Relaxed structures from a DFT study of the gas-phase ligand exchange BBr3 + AlH(CH3)2 → BHBr2 + Al(CH3)2Br

They can include metastable forms and fragments. Learned potentials proposed many of the starting structures.

A free molecule (1 Al, 1 Br, 2 C and 6 H atoms, singlet), relaxed in ωB97X-D3(BJ):
10
pbc="F F F"
Al 0.004 -0.469 0.295
Br 0.039 -2.401 1.485
C 1.081 0.987 0.989
H 0.787 1.23 2.025
H 2.144 0.694 1.03
H 1.003 1.905 0.385
C -1.091 -0.472 -1.306
H -2.143 -0.69 -1.057
H -0.764 -1.269 -1.996
H -1.058 0.486 -1.849

The products' complex (1 Al, 1 B, 3 Br, 2 C and 7 H atoms, singlet), relaxed in ωB97X-D3(BJ):
14
pbc="F F F"
Br -0.09 -1.693 1.303
B -0.632 -0.032 2.471
Br -2.05 -0.502 3.71
Br -1.333 1.321 1.024
Al 0.05 -0.026 -0.507
C -1.031 -0.61 -2.004
H -1.207 0.215 -2.715
H -0.533 -1.42 -2.564
H -2.014 -0.984 -1.675
C 1.841 0.713 -0.493
H 2.569 0.008 -0.93
H 2.173 0.943 0.532
H 1.894 1.646 -1.08
H 0.365 0.421 2.929
